Relaxed surfaces of CoGa3 (P42/mnm)

Miller indices refer to the conventional cell with roughly a = 6.2 Å, c = 6.4 Å. A slab's termination, or an adsorbate's site, needn't be the most stable one. Unless it was free, the lattice is the bulk crystal's, which may come from another functional.

A (111) slab with H added as an adsorbate (12 Co, 36 Ga and 1 H atoms), relaxed in RPBE with the first 23 atoms held:
49
Lattice="8.9334 0 0 4.4667 7.93 0 0 0 24.3711" pbc="T T F"
Ga 4.467 3.332 5.544
Ga 2.334 1.804 5.788
Ga 6.599 1.804 5.788
Ga 8.933 0.931 6.203
Ga 7.584 4.431 6.925
Ga 10.283 4.431 6.925
Co 8.933 6.424 7.172
Ga 4.467 0.921 7.444
Ga 6.655 7.06 7.436
Ga 11.212 7.06 7.436
Co 3.109 3.075 7.827
Co 5.825 3.075 7.827
Ga 4.467 5.156 7.91
Co 4.467 7.546 8.361
Ga 1.424 1.641 8.736
Ga 7.509 1.641 8.736
Ga 8.933 6.154 9.451
Ga 6.7 4.347 9.626
Ga 11.167 4.347 9.626
Ga 4.467 2.541 9.802
Ga 5.827 6.997 10.523
Ga 12.039 6.997 10.523
Co 8.933 1.165 10.775
Ga 8.936 3.537 11.158
Ga 2.238 1.61 11.532
Co 7.537 5.595 11.481
Co 10.327 5.589 11.468
Ga 6.708 1.617 11.571
Ga 8.946 7.661 11.788
Co 4.465 2.099 12.206
Ga 3.046 4.161 12.555
Ga 5.881 4.173 12.578
Ga 8.925 0.752 13.172
Ga 6.654 6.836 13.305
Ga 11.179 6.768 13.347
Ga 8.911 5.005 13.514
Ga 3.073 1.639 14.407
Ga 5.831 1.615 14.462
Co 4.453 3.689 14.483
Co 7.553 0.132 15.063
Co 1.371 0.159 15.128
Ga 4.455 6.03 15.17
Ga 2.266 4.018 15.531
Ga 6.628 3.98 15.579
Ga 8.908 2.172 15.742
Co 8.921 4.71 15.801
Ga 7.459 6.608 16.006
Ga 10.364 6.666 16.068
H 1.537 0.643 16.562

A (111) slab with H added as an adsorbate (12 Co, 36 Ga and 1 H atoms), relaxed in RPBE with the first 25 atoms held:
49
Lattice="8.9334 0 0 4.4667 7.93 0 0 0 24.3711" pbc="T T F"
Ga 7.475 6.721 5.84
Ga 10.391 6.721 5.84
Co 8.933 4.792 6.096
Ga 8.933 2.252 6.162
Ga 6.654 4.067 6.398
Ga 11.213 4.067 6.398
Ga 4.467 6.048 6.711
Co 1.324 0.176 6.832
Co 7.609 0.176 6.832
Ga 3.068 1.667 7.461
Ga 5.865 1.667 7.461
Co 4.467 3.726 7.464
Ga 8.933 5.059 8.367
Ga 6.694 6.803 8.53
Ga 11.173 6.803 8.53
Ga 8.933 0.801 8.734
Ga 3.106 4.213 9.451
Ga 5.827 4.213 9.451
Co 4.467 2.115 9.703
Ga 8.933 7.687 10.172
Ga 2.233 1.64 10.4
Ga 6.7 1.64 10.4
Co 7.543 5.605 10.4
Co 10.324 5.605 10.4
Ga 8.933 3.524 10.627
Co 8.933 1.168 11.142
Ga 5.894 7.046 11.528
Ga 11.972 7.046 11.528
Ga 4.467 2.603 12.043
Ga 6.664 4.387 12.244
Ga 11.203 4.387 12.244
Ga 8.933 6.102 12.431
Ga 1.41 1.68 13.182
Ga 7.523 1.68 13.182
Co 4.467 7.564 13.534
Ga 4.467 5.192 13.946
Co 3.117 3.09 14.053
Co 5.816 3.09 14.053
Ga 4.467 0.893 14.251
Ga 6.635 7.12 14.569
Ga 11.232 7.12 14.569
Co 8.933 6.434 14.711
Ga 7.57 4.453 14.94
Ga 10.297 4.453 14.94
Ga 8.933 1.089 15.691
Ga 2.452 1.722 16.114
Ga 6.481 1.722 16.114
Ga 4.467 3.452 16.15
H 4.467 4.485 17.335

A (111) slab with N added as an adsorbate (12 Co, 36 Ga and 1 N atoms), relaxed in RPBE with the first 23 atoms held:
49
Lattice="8.9334 0 0 4.4667 7.93 0 0 0 24.3711" pbc="T T F"
Ga 4.467 3.332 5.544
Ga 2.334 1.804 5.788
Ga 6.599 1.804 5.788
Ga 8.933 0.931 6.203
Ga 7.584 4.431 6.925
Ga 10.283 4.431 6.925
Co 8.933 6.424 7.172
Ga 4.467 0.921 7.444
Ga 6.655 7.06 7.436
Ga 11.212 7.06 7.436
Co 3.109 3.075 7.827
Co 5.825 3.075 7.827
Ga 4.467 5.156 7.91
Co 4.467 7.546 8.361
Ga 1.424 1.641 8.736
Ga 7.509 1.641 8.736
Ga 8.933 6.154 9.451
Ga 6.7 4.347 9.626
Ga 11.167 4.347 9.626
Ga 4.467 2.541 9.802
Ga 5.827 6.997 10.523
Ga 12.039 6.997 10.523
Co 8.933 1.165 10.775
Ga 8.932 3.537 11.078
Ga 2.246 1.602 11.531
Ga 6.688 1.601 11.532
Co 7.538 5.593 11.508
Co 10.326 5.591 11.506
Ga 8.932 7.666 11.795
Co 4.466 2.109 12.196
Ga 3.059 4.169 12.526
Ga 5.87 4.167 12.527
Ga 8.929 0.768 13.103
Ga 6.731 6.806 13.393
Ga 11.123 6.805 13.392
Ga 8.931 4.83 13.49
Ga 3.029 1.704 14.441
Ga 5.888 1.708 14.45
Co 4.46 3.702 14.457
Co 1.295 0.202 15.02
Co 7.62 0.2 15.018
Ga 4.459 6.064 15.135
Ga 6.609 4.194 15.473
Ga 11.244 4.181 15.479
Ga 8.923 2.257 15.613
Co 8.927 4.732 15.819
Ga 7.292 7.073 16.362
Ga 10.557 7.069 16.358
N 8.924 6.265 16.852

A (111) slab with N added as an adsorbate (12 Co, 36 Ga and 1 N atoms), relaxed in RPBE with the first 23 atoms held:
49
Lattice="8.9334 0 0 4.4667 7.93 0 0 0 24.3711" pbc="T T F"
Ga 4.467 3.332 5.544
Ga 2.334 1.804 5.788
Ga 6.599 1.804 5.788
Ga 8.933 0.931 6.203
Ga 7.584 4.431 6.925
Ga 10.283 4.431 6.925
Co 8.933 6.424 7.172
Ga 4.467 0.921 7.444
Ga 6.655 7.06 7.436
Ga 11.212 7.06 7.436
Co 3.109 3.075 7.827
Co 5.825 3.075 7.827
Ga 4.467 5.156 7.91
Co 4.467 7.546 8.361
Ga 1.424 1.641 8.736
Ga 7.509 1.641 8.736
Ga 8.933 6.154 9.451
Ga 6.7 4.347 9.626
Ga 11.167 4.347 9.626
Ga 4.467 2.541 9.802
Ga 5.827 6.997 10.523
Ga 12.039 6.997 10.523
Co 8.933 1.165 10.775
Ga 8.933 3.534 11.182
Co 7.537 5.592 11.474
Co 10.33 5.591 11.475
Ga 2.239 1.597 11.561
Ga 6.694 1.596 11.562
Ga 8.933 7.661 11.808
Co 4.467 2.109 12.195
Ga 3.045 4.138 12.517
Ga 5.888 4.139 12.515
Ga 8.934 0.804 13.151
Ga 6.657 6.817 13.324
Ga 11.21 6.817 13.323
Ga 8.933 5.037 13.506
Ga 3.094 1.588 14.5
Ga 5.839 1.587 14.497
Co 4.467 3.66 14.466
Ga 4.467 5.946 15.001
Co 1.241 0.148 15.156
Co 7.692 0.148 15.154
Ga 6.677 4.113 15.401
Ga 11.191 4.116 15.4
Co 8.933 4.89 15.823
Ga 7.518 6.801 16.043
Ga 10.347 6.803 16.042
N 8.933 0.832 16.262
Ga 8.936 2.701 16.48

A (111) slab (12 Co and 36 Ga atoms), relaxed in RPBE with the first 23 atoms held:
48
Lattice="8.9334 0 0 4.4667 7.93 0 0 0 24.3711" pbc="T T F"
Ga 4.467 3.332 5.544
Ga 2.334 1.804 5.788
Ga 6.599 1.804 5.788
Ga 8.933 0.931 6.203
Ga 7.584 4.431 6.925
Ga 10.283 4.431 6.925
Co 8.933 6.424 7.172
Ga 4.467 0.921 7.444
Ga 6.655 7.06 7.436
Ga 11.212 7.06 7.436
Co 3.109 3.075 7.827
Co 5.825 3.075 7.827
Ga 4.467 5.156 7.91
Co 4.467 7.546 8.361
Ga 1.424 1.641 8.736
Ga 7.509 1.641 8.736
Ga 8.933 6.154 9.451
Ga 6.7 4.347 9.626
Ga 11.167 4.347 9.626
Ga 4.467 2.541 9.802
Ga 5.827 6.997 10.523
Ga 12.039 6.997 10.523
Co 8.933 1.165 10.775
Ga 8.933 3.539 11.142
Ga 2.244 1.606 11.545
Ga 6.689 1.606 11.544
Co 7.535 5.59 11.478
Co 10.332 5.59 11.478
Ga 8.933 7.655 11.797
Co 4.467 2.093 12.219
Ga 3.048 4.146 12.572
Ga 5.888 4.145 12.573
Ga 8.934 0.789 13.149
Ga 11.2 6.769 13.35
Ga 6.666 6.767 13.351
Ga 8.934 4.992 13.506
Ga 3.072 1.618 14.483
Ga 5.86 1.617 14.484
Co 4.467 3.671 14.497
Co 1.317 0.134 15.06
Co 7.617 0.135 15.058
Ga 4.467 6.004 15.209
Ga 2.283 4.02 15.567
Ga 6.652 4.021 15.562
Ga 8.934 2.215 15.73
Co 8.934 4.75 15.787
Ga 7.479 6.676 16.031
Ga 10.391 6.675 16.032

A (111) slab (12 Co and 36 Ga atoms), relaxed in r2SCAN with the first 16 atoms held:
48
Lattice="8.7387 0 0 4.3693 7.7526 0 0 0 24.14" pbc="T T F"
Ga 3.042 4.109 10.619
Ga 5.697 4.109 10.619
Co 4.369 2.059 10.872
Ga 8.739 7.502 11.327
Ga 2.185 1.596 11.55
Ga 6.554 1.596 11.55
Co 7.374 5.473 11.55
Co 10.103 5.473 11.55
Ga 8.739 3.443 11.772
Co 8.739 1.134 12.227
Ga 5.697 6.836 12.48
Ga 11.78 6.836 12.48
Ga 4.369 2.477 13.188
Ga 6.554 4.241 13.354
Ga 10.923 4.241 13.354
Ga 8.739 6.006 13.521
Ga 7.317 6.548 7.122
Ga 10.161 6.548 7.122
Ga 8.739 2.207 7.43
Co 8.739 4.674 7.362
Ga 2.228 3.948 7.625
Ga 6.511 3.948 7.625
Ga 4.369 5.897 7.915
Co 1.291 0.165 8.064
Co 7.448 0.165 8.064
Ga 3.007 1.622 8.679
Ga 5.732 1.622 8.679
Co 4.369 3.632 8.671
Ga 8.739 4.957 9.578
Ga 6.528 6.631 9.726
Ga 10.95 6.631 9.726
Ga 8.739 0.78 9.923
Ga 1.391 1.592 14.215
Ga 7.347 1.592 14.215
Co 4.369 7.368 14.598
Ga 4.369 5.036 15.024
Co 3.041 3.009 15.123
Co 5.698 3.009 15.123
Ga 4.369 0.882 15.44
Ga 6.508 6.916 15.522
Ga 10.97 6.916 15.522
Co 8.739 6.29 15.753
Ga 7.427 4.351 15.979
Ga 10.05 4.351 15.979
Ga 8.739 0.851 16.702
Ga 2.2 1.828 17.078
Ga 6.539 1.828 17.078
Ga 4.369 3.057 17.261

A (100) slab (16 Co and 48 Ga atoms), relaxed in r2SCAN:
64
Lattice="8.8991 0 0 0.318 8.8934 0 0 0 26.3783" pbc="T T F"
Ga 2.122 1.334 6.651
Ga 9.156 8.879 6.809
Ga 8.803 2.671 7.835
Ga 6.088 0.542 7.965
Ga 1.939 4.97 8.041
Ga 4.225 7.249 8.02
Co 3.811 0.655 8.062
Co 8.543 4.979 8.098
Ga 4.123 2.91 8.704
Ga 6.259 4.982 8.682
Ga 8.674 7.161 8.916
Co 8.156 0.696 9.111
Ga 1.73 0.375 9.16
Co 3.924 5.253 9.162
Ga 6.772 2.443 9.914
Ga 4.382 0.241 10.21
Ga 8.962 4.424 10.185
Ga 2.435 6.696 10.229
Co 5.264 3.829 11.011
Ga 2.864 4.029 10.995
Ga 5.143 6.244 10.985
Ga 7.438 8.529 10.995
Ga 0.343 1.756 11.067
Co 0.955 8.25 11.069
Co 0.848 3.747 12.246
Ga 0.595 6.211 12.24
Co 5.461 8.235 12.219
Ga 5.018 1.834 12.268
Ga 7.243 4.047 12.272
Ga 3 8.524 12.28
Ga 4.595 4.493 13.144
Ga 2.358 2.234 13.16
Ga 6.925 6.723 13.218
Ga 0.364 8.879 13.234
Ga 6.303 0.502 14.111
Ga 8.594 2.647 14.106
Ga 1.937 4.819 14.138
Co 8.384 5.16 14.132
Ga 4.335 7.14 14.098
Co 3.816 0.717 14.159
Ga 6.376 4.727 15.311
Co 3.988 5.107 15.31
Ga 1.815 0.47 15.394
Co 8.305 0.677 15.367
Ga 4.18 2.682 15.384
Ga 8.737 7.165 15.383
Ga 2.489 6.64 16.15
Ga 9.032 4.351 16.193
Ga 5.006 8.818 16.169
Ga 6.974 2.233 16.465
Ga 5.045 6.162 17.219
Co 1.099 8.18 17.216
Co 5.278 3.679 17.267
Ga 2.858 3.966 17.462
Ga 0.593 1.63 17.696
Ga 7.664 8.463 17.674
Co 0.672 3.913 18.28
Ga 0.745 6.207 18.337
Co 5.399 8.231 18.316
Ga 5.049 1.618 18.414
Ga 3.105 8.41 18.358
Ga 7.275 4.255 18.543
Ga 4.592 4.386 19.57
Ga 6.018 6.52 19.727

A (101) slab (12 Co and 36 Ga atoms), relaxed in r2SCAN with the first 16 atoms held:
48
Lattice="6.1792 0 0 0 8.8991 0 0 0 26.8895" pbc="T T F"
Ga 0 2.463 11.457
Ga 3.09 6.913 11.457
Ga 2.151 4.303 11.927
Ga 0.939 8.753 11.927
Co 5.215 0.988 12.986
Co 4.054 5.437 12.986
Ga 4.028 2.999 13.279
Ga 5.24 7.449 13.279
Ga 3.09 0.318 13.68
Ga 0 4.768 13.68
Ga 0.939 2.086 14.082
Ga 2.151 6.536 14.082
Co 2.125 4.098 14.374
Co 0.965 8.547 14.374
Ga 5.24 0.782 15.433
Ga 4.028 5.232 15.433
Ga 2.58 2.217 7.19
Ga 0.51 6.667 7.19
Ga 0.957 4.107 7.409
Ga 2.132 8.557 7.409
Co 3.948 0.883 8.619
Ga 5.196 2.886 8.638
Co 5.32 5.332 8.619
Ga 4.073 7.335 8.638
Ga 0.019 0.226 8.858
Ga 3.071 4.676 8.858
Ga 2.125 1.917 9.823
Ga 0.964 6.366 9.823
Co 0.975 3.949 9.985
Co 2.114 8.399 9.985
Ga 4.148 0.509 10.932
Ga 5.12 4.959 10.932
Ga 3.044 2.838 16.194
Ga 0.046 7.288 16.194
Ga 2.147 0.153 16.309
Ga 0.942 4.603 16.309
Co 4.045 1.06 17.411
Co 5.224 5.509 17.411
Ga 5.364 2.963 17.729
Ga 3.905 7.413 17.729
Ga 6.027 0.423 18.625
Co 1.08 4.116 18.55
Ga 3.242 4.872 18.625
Co 2.01 8.565 18.55
Ga 2.081 2.045 18.669
Ga 1.008 6.495 18.669
Ga 3.78 0.146 19.94
Ga 5.489 4.596 19.94

A (001) slab (8 Co and 24 Ga atoms), relaxed in r2SCAN with the first 12 atoms held:
32
Lattice="6.1792 0 0 0 6.1792 0 0 0 26.8281" pbc="T T F"
Ga 3.09 0 11.863
Co 0.965 0.965 11.863
Ga 0 3.09 11.863
Co 5.215 5.215 11.863
Ga 5.24 0.939 13.414
Ga 0.939 5.24 13.414
Ga 2.151 2.151 13.514
Ga 4.028 4.028 13.514
Ga 3.09 0 15.065
Co 4.054 2.125 15.065
Ga 0 3.09 15.065
Co 2.125 4.054 15.065
Ga 2.13 1.99 7.273
Ga 4.189 4.05 7.273
Ga 0.478 5.701 7.773
Ga 0.015 2.863 8.268
Ga 3.316 6.164 8.268
Co 2.117 4.062 8.621
Co 4.003 2.176 8.773
Ga 5.31 0.869 10.18
Ga 2.096 2.129 10.164
Ga 4.05 4.083 10.164
Ga 1.012 5.168 10.385
Ga 2.157 2.156 16.614
Ga 4.023 4.022 16.614
Ga 5.182 0.997 16.814
Ga 0.994 5.185 16.812
Co 0.974 0.976 18.125
Co 5.203 5.205 18.125
Ga 3.088 0 18.469
Ga 0 3.091 18.469
Ga 0 0 19.909

A (111) slab (24 Co and 72 Ga atoms), relaxed in r2SCAN:
96
Lattice="8.7387 0 0 0 15.5052 0 0 0 24.8479" pbc="T T F"
Ga 2.225 1.224 7.061
Ga 6.514 1.224 7.061
Ga 4.369 2.385 7.22
Ga 0 9.377 7.303
Ga 1.373 6.624 8.009
Ga 7.366 6.624 8.009
Ga 3 14.222 7.991
Ga 5.739 14.222 7.991
Co 0 4.671 8.231
Co 4.369 12.352 8.237
Ga 4.369 9.912 8.308
Ga 0 2.219 8.359
Ga 2.207 4.002 8.402
Ga 6.531 4.002 8.402
Ga 2.175 11.624 8.424
Ga 6.563 11.624 8.424
Ga 4.369 5.922 8.756
Ga 0 13.617 8.779
Co 1.326 0.144 8.889
Co 7.413 0.144 8.889
Co 3.085 7.91 8.948
Co 5.653 7.91 8.948
Co 4.369 3.576 9.323
Co 0 11.284 9.341
Ga 1.422 9.316 9.719
Ga 7.317 9.316 9.719
Ga 2.99 1.555 9.756
Ga 5.749 1.555 9.756
Ga 0 4.938 10.463
Ga 4.369 12.658 10.468
Ga 2.098 14.37 10.627
Ga 6.64 14.37 10.627
Ga 2.298 6.634 10.654
Ga 6.441 6.634 10.654
Ga 0 0.723 10.81
Ga 4.369 8.531 10.843
Ga 3.001 4.064 11.313
Ga 5.738 4.064 11.313
Ga 1.37 11.808 11.307
Ga 7.369 11.808 11.307
Co 4.369 2.041 11.697
Co 0 9.801 11.688
Ga 0 7.471 12.074
Ga 4.369 15.212 12.091
Ga 2.185 1.596 12.424
Ga 6.554 1.596 12.424
Co 1.392 5.475 12.423
Co 7.347 5.475 12.423
Ga 2.185 9.349 12.424
Ga 6.554 9.349 12.424
Co 2.978 13.223 12.424
Co 5.761 13.223 12.424
Ga 0 3.486 12.757
Ga 4.369 11.227 12.774
Co 0 1.152 13.15
Co 4.369 8.897 13.159
Ga 2.999 6.889 13.541
Ga 5.739 6.889 13.541
Ga 1.369 14.634 13.535
Ga 7.37 14.634 13.535
Ga 4.369 2.469 14.038
Ga 0 10.167 14.005
Ga 2.271 4.328 14.221
Ga 6.468 4.328 14.221
Ga 2.072 12.064 14.194
Ga 6.667 12.064 14.194
Ga 0 6.039 14.38
Ga 4.369 13.759 14.385
Ga 1.379 1.638 15.092
Ga 7.359 1.638 15.092
Ga 2.947 9.382 15.129
Ga 5.791 9.382 15.129
Co 4.369 7.413 15.506
Co 0 15.122 15.525
Co 1.284 10.788 15.9
Co 7.455 10.788 15.9
Co 3.043 3.048 15.959
Co 5.695 3.048 15.959
Ga 4.369 5.081 16.069
Ga 0 12.775 16.092
Ga 2.194 7.074 16.424
Ga 6.545 7.074 16.424
Ga 2.162 14.695 16.446
Ga 6.577 14.695 16.446
Ga 4.369 0.973 16.488
Ga 0 8.786 16.54
Co 0 6.346 16.611
Co 4.369 14.026 16.617
Ga 2.996 12.074 16.838
Ga 5.742 12.074 16.838
Ga 1.369 4.476 16.857
Ga 7.369 4.476 16.857
Ga 4.369 9.32 17.544
Ga 0 0.807 17.628
Ga 2.145 1.969 17.787
Ga 6.594 1.969 17.787

A (212) slab (20 Co and 60 Ga atoms), relaxed in r2SCAN with the first 24 atoms held:
80
Lattice="8.8991 0 0 -4.2906 13.134 0 0 0 24.4802" pbc="T T F"
Ga 5.073 2.982 10.433
Ga -1.45 9.573 10.498
Co 4.098 12.875 10.475
Ga 2.463 2.258 11.194
Ga 4.768 8.825 11.194
Co 5.437 4.775 11.914
Ga 2.086 8.078 11.89
Ga -0.146 1.534 11.955
Ga -3.667 11.442 12.115
Ga 2.999 4.899 12.18
Ga 0.318 5.918 12.24
Co -0.352 8.153 12.174
Ga 2.622 12.485 12.24
Co 0.988 3.684 12.306
Ga 6.536 6.937 12.3
Ga 4.303 0.394 12.365
Ga 0.782 10.302 12.525
Ga 7.449 3.758 12.59
Co 4.098 7.061 12.567
Ga 4.768 3.011 13.286
Ga -1.827 9.578 13.286
Ga 2.086 2.264 13.982
Ga 4.462 8.854 14.047
Co 1.147 12.095 14.006
Ga 6.704 0.451 7.318
Ga 4.511 4.362 7.723
Ga 6.39 6.431 7.696
Ga 4.008 0.057 7.784
Ga 7.296 3.36 7.8
Ga -1.971 11.261 7.844
Ga 1.907 5.512 7.852
Co 0.8 3.412 7.996
Ga -0.129 9.477 7.965
Ga 4.37 12.067 8.049
Co 4.053 6.647 8.074
Co 5.272 2.134 8.203
Ga 2.845 2.354 8.289
Ga 4.965 8.73 8.385
Co -0.551 5.445 8.461
Ga 2.299 8.05 8.705
Ga 0.176 1.415 8.826
Co 5.44 10.57 9.735
Ga -0.096 7.27 9.798
Ga 6.362 0.781 9.928
Ga 0.319 11.698 9.937
Ga 2.995 10.705 10.003
Ga 0.58 4.141 10.092
Ga 6.783 5.118 10.064
Co 3.935 0.846 10.153
Co 0.993 9.453 10.16
Ga -2.388 12.789 10.175
Ga 4.298 6.245 10.274
Ga 5.258 5.584 14.206
Co -0.358 2.336 14.299
Co -3.306 10.988 14.347
Ga -1.229 12.134 14.346
Ga 0.304 0.089 14.405
Ga 2.781 6.685 14.442
Ga 0.113 7.727 14.402
Ga 6.505 1.114 14.492
Co 4.064 1.264 14.643
Ga 0.705 4.555 14.575
Ga 3.098 11.097 14.967
Ga 7.217 3.697 15.763
Ga 0.52 10.519 15.82
Ga 4.544 3.034 16.084
Co 1.201 6.32 16.062
Ga -2.166 9.381 16.142
Co 4.363 9.552 16.228
Co 5.498 5.133 16.406
Ga 2.542 0.399 16.541
Ga 0.727 2.15 16.488
Co -0.11 8.434 16.497
Ga -1.313 6.364 16.61
Ga 2.282 8.513 16.627
Ga 0.839 13.013 16.568
Ga 3.216 5.357 16.805
Ga 5.03 7.4 16.81
Ga -3.516 11.591 16.805
Ga 0.607 4.493 17.351

A (212) slab (20 Co and 60 Ga atoms), relaxed in r2SCAN with the first 28 atoms held:
80
Lattice="8.8991 0 0 -4.2906 13.134 0 0 0 23.7846" pbc="T T F"
Ga 4.768 3.011 10.498
Ga -1.827 9.578 10.498
Ga 2.086 2.264 11.194
Co 1.147 12.095 11.218
Ga 4.462 8.854 11.259
Ga 5.232 5.628 11.419
Ga 0.318 0.104 11.544
Co -0.352 2.338 11.478
Ga 2.622 6.671 11.544
Ga -1.291 12.219 11.484
Ga 6.536 1.123 11.604
Co -3.303 11.003 11.611
Ga 0.012 7.714 11.669
Ga 0.782 4.488 11.83
Co 4.098 1.247 11.871
Ga 3.158 11.078 11.895
Ga 7.072 3.764 12.59
Ga 0.477 10.331 12.59
Co 1.147 6.281 13.31
Ga -2.204 9.583 13.286
Ga 4.462 3.04 13.351
Ga 0.941 12.948 13.512
Ga 2.622 0.857 13.636
Ga -1.291 6.404 13.577
Ga 4.926 7.424 13.636
Co 4.257 9.658 13.57
Co 5.596 5.189 13.703
Ga 2.245 8.443 13.696
Ga 6.38 0.677 7.035
Ga -0.177 7.508 7.048
Ga 0.171 11.779 6.982
Ga 2.901 10.687 7.096
Ga 7.039 5.493 7.245
Ga 4.475 6.163 7.231
Ga -2.424 12.892 7.168
Ga -0.108 3.646 7.289
Co 5.305 10.76 7.271
Co 4.036 0.912 7.38
Co 0.84 9.607 7.536
Ga -1.534 9.769 7.575
Ga 4.959 3.014 7.7
Co 4.039 12.783 7.777
Ga 2.307 2.311 8.024
Ga 4.678 8.672 7.952
Ga 2.125 8.106 8.842
Ga -0.092 1.473 9.114
Co 5.484 4.766 9.158
Ga 3.017 4.932 9.294
Ga 0.315 5.932 9.33
Ga 6.471 7.043 9.422
Ga 5.158 11.423 9.39
Ga 2.479 12.439 9.37
Co 1.003 3.674 9.49
Co -0.35 8.192 9.454
Ga 4.292 0.451 9.573
Ga 0.685 10.369 9.69
Co 4.081 7.073 9.761
Ga 7.481 3.809 9.851
Ga 0.03 1.891 13.71
Ga 3.145 5.211 13.863
Ga -3.597 11.865 13.884
Co -0.185 8.579 14.041
Ga 0.433 4.634 14.952
Ga 2.905 11.045 15.049
Co 1.154 0.509 15.372
Ga 0.222 10.43 15.394
Ga 6.654 3.67 15.491
Co 4.22 3.872 15.589
Ga 0.944 7.119 15.703
Co 1.183 12.503 15.707
Co -0.201 2.638 15.791
Ga 5.29 9.465 15.785
Ga 7.53 0.587 15.94
Ga 2.196 2.671 15.92
Ga -1.657 7.849 15.891
Ga 5.497 5.968 16.037
Ga 4.985 1.664 16.069
Ga -1.097 12.749 16.074
Ga 2.863 5.638 16.473
Ga -3.744 11.818 16.662

A (100) slab (8 Co and 24 Ga atoms), relaxed in r2SCAN with the first 11 atoms held:
32
Lattice="6.1792 0 0 0 6.404 0 0 0 25.4395" pbc="T T F"
Ga 5.24 1.551 11.038
Ga 5.24 4.853 11.038
Co 0.965 0 11.064
Co 4.054 3.202 12.225
Ga 2.151 1.651 12.25
Ga 2.151 4.753 12.25
Ga 0 0 13.189
Ga 0 3.202 13.189
Ga 4.028 1.651 14.128
Ga 4.028 4.753 14.128
Co 2.125 3.202 14.154
Ga 5.929 0 6.594
Ga 0.188 3.202 6.891
Ga 4.028 1.742 7.928
Ga 4.028 4.662 7.928
Co 2.196 3.202 8.095
Ga 0.913 1.465 8.966
Ga 0.913 4.939 8.966
Co 5.185 0 9.164
Ga 3.069 0 10.093
Ga 3.012 3.202 10.161
Co 5.256 0 15.33
Ga 0.922 1.554 15.363
Ga 0.922 4.85 15.363
Ga 3.251 3.202 16.183
Ga 3.167 0 16.263
Co 1.012 0 17.21
Ga 5.353 1.5 17.615
Ga 5.353 4.904 17.615
Co 3.86 3.202 18.304
Ga 2.2 1.61 18.381
Ga 2.2 4.794 18.381

A (311) slab (24 Co and 72 Ga atoms), relaxed in r2SCAN with the first 38 atoms held:
96
Lattice="8.8991 0 0 3.9726 14.7017 0 0 0 25.9356" pbc="T T F"
Ga 2.681 4.655 10.847
Ga 4.755 7.244 10.984
Ga 2.304 1.878 11.099
Ga 8.74 9.229 11.099
Ga 3.826 11.214 11.214
Co 12.361 13.527 11.45
Ga 5.9 13.804 11.35
Ga 4.914 2.7 11.753
Co 9.569 5.419 11.801
Ga 7.131 5.164 11.947
Ga 2.145 7.212 12.033
Ga 8.581 14.563 12.033
Ga 6.059 9.259 12.119
Co 3.621 9.005 12.266
Ga 8.276 11.723 12.314
Co 0.829 0.896 12.617
Ga 7.29 0.62 12.716
Ga 9.364 3.209 12.853
Ga 4.45 5.194 12.968
Ga 10.885 12.545 12.968
Ga 8.435 7.179 13.083
Ga 10.508 9.769 13.219
Co 8.07 9.492 13.319
Ga 4.596 13.367 13.622
Co 5.278 1.384 13.67
Ga 2.84 1.129 13.816
Ga 6.754 3.177 13.902
Ga 4.291 10.528 13.902
Ga 1.768 5.224 13.988
Co 8.229 4.97 14.135
Ga 3.985 7.689 14.183
Co 9.41 11.563 14.486
Ga 6.972 11.287 14.585
Ga 9.046 13.876 14.722
Ga 9.058 1.159 14.837
Ga 6.595 8.51 14.837
Ga 4.144 3.144 14.952
Ga 6.218 5.734 15.088
Ga 11.208 12.934 7.096
Co 4.655 12.941 7.196
Ga 0.323 0.536 7.317
Ga 10.964 8.41 7.443
Ga 6.936 13.142 7.865
Ga 6.553 0.823 8.008
Ga 4.63 10.806 8.017
Ga 4.395 7.625 8.211
Co 9.285 13.534 8.203
Ga 1.716 2.718 8.482
Ga 9.201 11.235 8.533
Co 8.305 2.306 8.555
Ga 4.092 5.084 8.573
Ga 7.061 8.668 8.796
Co 9.381 8.975 8.964
Ga 6.597 5.992 9.148
Ga 4.132 0.636 9.173
Ga 6.134 3.201 9.182
Ga 4.176 13.317 9.307
Co 3.734 2.931 9.613
Ga 9.135 6.791 9.739
Ga 8.674 4.15 9.923
Co 5.002 9.447 9.894
Ga 2.561 9.201 10.006
Ga 6.564 11.219 10.088
Ga 10.328 13.355 10.235
Ga 8.604 1.086 10.44
Co 7.894 13.08 10.423
Co 5.138 4.887 10.82
Co 3.768 5.473 15.149
Ga 9.227 9.268 15.49
Co 4.964 12.027 15.521
Ga 11.423 11.699 15.736
Ga 6.306 13.889 15.839
Ga 9.017 6.244 16.027
Co 3.948 0.934 16.087
Ga 8.578 3.579 16.148
Ga 6.313 1.221 16.197
Co 5.161 7.48 16.36
Ga 4.758 9.823 16.6
Ga 8.677 11.699 16.637
Ga 2.732 7.221 16.671
Ga 2.111 4.541 16.792
Co 8.481 1.378 16.939
Ga 1.863 1.705 17.119
Ga 12.594 13.802 17.348
Ga 4.819 5.352 17.398
Co 9.513 8.065 17.39
Ga 4.187 2.956 17.537
Ga 7.193 7.738 17.52
Co 3.593 11.517 17.768
Ga 8.241 14.212 17.904
Ga 11.271 9.509 18.058
Ga 5.943 11.925 18.064
Ga 8.546 9.815 18.635
Co 8.21 12.111 18.75
Ga 10.548 12.135 18.836
Ga 4.7 8.263 18.922
